Relaxed point defects in MgB9N (R-3m)

Each is one defect in a periodic cell, named by the atoms that it adds and removes. Nearby atoms may have rearranged, and its site needn't be the most stable one. Unless it was free, the lattice is the bulk crystal's, which may come from another functional.

K in place of one Mg atom (B72KMg7N8, atomic moments summing to 0.7 μB), loosely relaxed in r2SCAN:
88
Lattice="-5.4778 -3.1626 6.6623 0 6.3252 6.6623 -5.4778 3.1626 -6.6623" pbc="T T T"
B -6.372 2.639 -5.312
B -4.575 2.637 -5.315
B -5.474 4.196 -5.315
B -7.408 2.04 -4.098
B -3.539 2.037 -4.098
B -5.478 5.395 -4.102
K -5.47 3.144 -2.7
B -5.474 1.661 -0.256
N -5.48 3.153 -0.285
B -6.771 3.905 -0.255
B -4.177 3.905 -0.258
B -9.501 0.832 0.32
B -6.945 0.821 0.332
B -4.003 0.822 0.326
B -1.445 0.83 0.32
B -8.234 3.052 0.332
B -2.719 3.052 0.328
B -6.76 5.599 0.327
B -4.188 5.595 0.329
B -5.475 7.81 0.318
N -8.217 1.574 0.675
N -2.732 1.574 0.669
N -5.474 6.324 0.669
B -6.358 -0.53 1.34
B -4.594 -0.531 1.338
B -9.109 4.237 1.34
B -1.839 4.238 1.332
B -8.227 5.765 1.338
B -2.722 5.766 1.333
B -5.476 0.994 1.383
B -7.349 4.239 1.384
B -3.601 4.238 1.379
B -7.296 -1.119 2.597
B -3.651 -1.113 2.597
B -5.475 2.146 2.625
B -10.09 3.718 2.596
B -6.351 3.663 2.627
B -4.598 3.664 2.619
B -0.869 3.718 2.599
B -8.262 6.872 2.595
B -2.686 6.867 2.597
Mg -8.265 1.545 2.76
Mg -2.677 1.544 2.755
Mg -5.471 6.387 2.755
Mg -5.475 -0.049 3.914
Mg -8.251 4.76 3.913
Mg -2.698 4.762 3.913
B -8.179 -0.618 4.035
B -2.766 -0.618 4.037
B -10.097 2.7 4.032
B -0.854 2.699 4.036
B -7.389 7.387 4.035
B -3.559 7.388 4.038
B -6.346 2.653 4.063
B -4.594 2.653 4.056
B -5.471 4.171 4.058
B -8.228 0.525 5.3
B -2.723 0.524 5.304
B -9.131 2.088 5.3
B -7.353 2.073 5.297
B -3.598 2.074 5.302
B -1.818 2.089 5.304
B -5.475 5.323 5.301
B -6.378 6.856 5.304
B -4.571 6.857 5.303
N -5.475 -0.005 5.995
N -8.213 4.738 5.994
N -2.733 4.74 5.994
B -5.471 -1.49 6.34
B -6.76 0.733 6.327
B -4.19 0.73 6.334
B -8.218 3.256 6.328
B -2.729 3.259 6.331
B -9.498 5.484 6.339
B -6.935 5.484 6.333
B -4.015 5.483 6.33
B -1.447 5.482 6.339
B -6.761 2.416 6.958
B -4.189 2.414 6.962
B -5.478 4.642 6.961
N -5.471 3.159 7.274
Mg -5.475 3.156 9.371
B -5.478 1.051 10.701
B -7.299 4.207 10.7
B -3.651 4.21 10.699
B -5.472 2.143 11.975
B -6.351 3.667 11.975
B -4.595 3.665 11.973

K in place of one Mg atom (B198KMg21N22, charge -1), relaxed in r2SCAN:
242
Lattice="-10.9556 3.1626 -6.6623 2.7389 -11.0692 -6.6623 -2.7389 -1.5813 13.3247" pbc="T T T"
B -8.216 -6.864 -11.976
B -4.557 -9.008 -10.719
B -8.216 -5.67 -10.749
B -9.087 -4.181 -10.72
B -5.444 -8.511 -9.275
K -8.216 -7.903 -9.33
B -9.073 -5.199 -9.276
B -7.358 -5.199 -9.276
B -8.217 -3.683 -9.281
B -5.494 -7.363 -8.004
B -6.386 -5.82 -8.004
B -4.606 -5.822 -8.006
B -8.219 -2.592 -8.001
B -9.104 -1.064 -8.001
N -2.74 -7.908 -7.317
B -2.736 -9.391 -6.973
N -8.216 -7.905 -6.959
B -4.027 -7.167 -6.976
B -1.456 -7.165 -6.979
B -5.482 -4.65 -6.976
B -9.671 -2.418 -6.971
B -6.763 -2.423 -6.978
B -9.49 -7.169 -6.896
B -6.941 -7.17 -6.895
B -1.282 -10.232 -6.331
B 1.287 -10.229 -6.343
B -5.469 -8.001 -6.314
B 0.001 -8.003 -6.337
B -9.507 -5.479 -6.313
B -6.925 -5.481 -6.312
B -4.021 -5.485 -6.335
B -8.216 -3.26 -6.328
B -9.67 -0.737 -6.329
N -5.475 -9.489 -5.975
N 0.002 -9.486 -5.995
N -8.215 -4.74 -5.972
N -2.737 -4.742 -5.997
B -2.739 -10.05 -5.303
B -10.1 -6.817 -5.267
B -6.329 -6.818 -5.267
B -4.571 -6.829 -5.295
B -0.881 -6.833 -5.31
B -5.459 -5.292 -5.296
B -9.099 -2.089 -5.302
B -7.326 -2.095 -5.308
B -8.204 -0.565 -5.309
B -10.055 2.646 -5.313
B -8.166 0.552 -4.053
B -9.021 2.05 -4.085
B -8.215 -8.917 -4.036
B -2.727 -8.916 -4.047
B -9.09 -7.401 -4.035
B -7.341 -7.401 -4.036
B -3.587 -7.4 -4.045
B -1.849 -7.41 -4.046
B -5.463 -4.158 -4.047
B -6.345 -2.657 -4.047
B -10.09 -2.647 -4.048
B -4.604 -2.649 -4.043
Mg -5.468 -9.489 -3.891
Mg 0.073 -9.528 -3.903
Mg -2.735 -4.76 -3.909
Mg -8.221 -4.737 -3.888
Mg -5.478 0.003 -3.913
Mg -10.957 0.084 -3.9
Mg -5.472 -6.325 -2.757
Mg -8.223 -1.553 -2.753
Mg 0.024 -6.342 -2.738
Mg -2.74 -1.578 -2.747
B -9.083 -8.408 -2.596
B -7.345 -8.408 -2.595
B -3.595 -8.411 -2.604
B -1.847 -8.418 -2.605
B -8.215 -6.903 -2.595
B -2.72 -6.907 -2.6
B -10.091 -3.652 -2.606
B -6.344 -3.663 -2.607
B -4.601 -3.661 -2.604
B -0.872 -3.671 -2.601
B -5.475 -2.153 -2.6
B -10.959 -2.135 -2.606
B -9.041 1.073 -2.612
B -7.299 1.058 -2.617
B -10.074 -8.978 -1.355
B -4.588 -8.977 -1.353
B -9.103 -4.229 -1.357
B -7.332 -4.232 -1.356
B -3.622 -4.236 -1.351
B 0.019 -10.527 -1.341
B -6.36 -8.979 -1.348
B -0.869 -8.985 -1.341
B 0.91 -8.982 -1.342
B -8.218 -5.764 -1.349
B -2.734 -5.768 -1.349
B -1.853 -4.234 -1.345
B -10.957 -1.001 -1.345
B -5.475 -1.023 -1.342
B -10.065 0.538 -1.344
B -6.353 0.509 -1.34
B -4.588 0.508 -1.339
N -10.957 -6.322 -0.668
N -5.48 -6.327 -0.669
N 0.002 -6.325 -0.652
N -8.219 -1.576 -0.668
N -2.74 -1.584 -0.66
B -4.017 -10.328 -0.325
B -1.447 -10.331 -0.315
B -10.957 -7.809 -0.325
B -5.477 -7.81 -0.323
B 0.006 -7.81 -0.313
B -9.672 -5.58 -0.324
B -6.764 -5.583 -0.324
B -4.194 -5.588 -0.326
B -1.283 -5.583 -0.315
B -8.216 -3.059 -0.33
B -2.74 -3.067 -0.319
B -9.503 -0.831 -0.32
B -6.935 -0.838 -0.319
B -4.023 -0.842 -0.314
B -1.453 -0.839 -0.322
B -10.956 1.692 -0.234
B -0.006 -11.163 0.349
B -9.504 -8.648 0.318
B -6.931 -8.649 0.324
B -4.021 -8.647 0.319
B -1.455 -8.647 0.328
B -8.219 -6.421 0.323
B -2.741 -6.424 0.322
B -9.669 -3.898 0.312
B -6.763 -3.902 0.315
B -4.198 -3.91 0.317
B -1.287 -3.903 0.33
B -10.956 -1.678 0.321
B -5.482 -1.681 0.322
B -0.001 -1.676 0.321
B -9.5 0.833 0.347
B -6.932 0.84 0.332
N -10.956 -3.162 0.646
N -8.217 -7.905 0.662
N -2.74 -7.905 0.659
N -5.479 -3.165 0.656
N -0.002 -3.16 0.671
B -6.348 -10.002 1.346
B -4.585 -9.997 1.346
B -7.332 -5.251 1.348
B -3.633 -5.264 1.348
B -9.099 -5.238 1.345
B -8.212 -3.714 1.343
B -2.754 -3.732 1.349
B -0.902 -9.989 1.367
B -5.475 -8.465 1.35
B -0.016 -8.452 1.368
B -1.861 -5.255 1.355
B -11.843 -0.531 1.364
B -10.068 -0.531 1.363
B -6.37 -0.513 1.353
B -4.606 -0.518 1.353
B -0.9 -0.517 1.35
B -10.955 0.987 1.394
B -3.622 -10.566 2.615
B -1.885 -10.558 2.614
B -5.487 -7.334 2.61
B -0.015 -7.313 2.616
B -10.083 -5.762 2.606
B -6.358 -5.824 2.611
B -4.615 -5.825 2.612
B -0.877 -5.804 2.616
B -8.209 -2.596 2.615
B -2.791 -2.617 2.608
B -9.087 -1.097 2.615
B -7.346 -1.083 2.614
B -3.661 -1.108 2.61
B -1.936 -1.117 2.576
Mg -2.743 -7.899 2.75
Mg -10.955 -3.158 2.734
Mg -5.485 -3.172 2.744
Mg -8.287 -7.946 2.754
Mg -5.503 -9.491 3.922
Mg -0.006 -9.48 3.907
Mg -8.232 -4.76 3.922
Mg -2.742 -4.719 3.916
Mg -10.956 -0.009 3.913
Mg -5.453 -0.011 3.914
B -3.655 -2.112 4.047
B -1.914 -2.094 4.049
B -1.872 -11.568 4.053
B -2.749 -10.061 4.058
B -6.365 -6.836 4.053
B -4.618 -6.832 4.056
B -0.877 -6.811 4.059
B -5.487 -5.324 4.06
B -9.086 -2.092 4.061
B -7.344 -2.091 4.062
B -8.214 -0.581 4.055
B -2.771 -0.61 4.05
B -0.886 -12.139 5.304
B -2.743 -8.927 5.313
B -3.631 -7.395 5.311
B -1.861 -7.391 5.307
B -5.485 -4.191 5.322
B -6.368 -2.656 5.323
B -4.604 -2.659 5.323
B -10.071 -2.649 5.319
B -0.892 -2.625 5.32
B -8.213 0.557 5.309
N -8.219 -4.747 6.008
N -2.741 -4.739 6.002
N -10.954 0.002 6.001
N -5.473 -0.002 6.002
B -1.287 -8.743 6.336
B -2.743 -6.222 6.337
B -4.026 -4.002 6.349
B -1.456 -3.994 6.345
B -10.954 -1.48 6.347
B -5.478 -1.485 6.348
B -12.243 0.744 6.34
B -9.668 0.741 6.341
B -6.937 -4.006 6.351
B -4.194 -7.064 6.984
B -1.288 -7.061 6.974
B -5.48 -4.842 6.993
B -9.498 -2.324 6.985
B -6.933 -2.324 6.99
B -4.025 -2.323 6.997
B -1.456 -2.33 7.011
B -8.21 -0.098 6.98
N -8.214 -1.58 7.326
N -2.742 -1.582 7.352
B -1.854 -8.401 8.006
B -2.742 -6.877 8.008
B -6.363 -3.672 8.022
B -4.594 -3.675 8.022
B -5.48 -2.139 8.021
B -2.747 -5.759 9.278
B -1.87 -4.26 9.276
B -3.612 -4.246 9.277
B -5.485 -1.003 9.276
Mg -2.733 -1.577 9.436
B -1.87 -5.254 10.724
B -2.739 -3.743 10.715
B -6.354 -0.502 10.725
B -2.74 -2.604 11.968
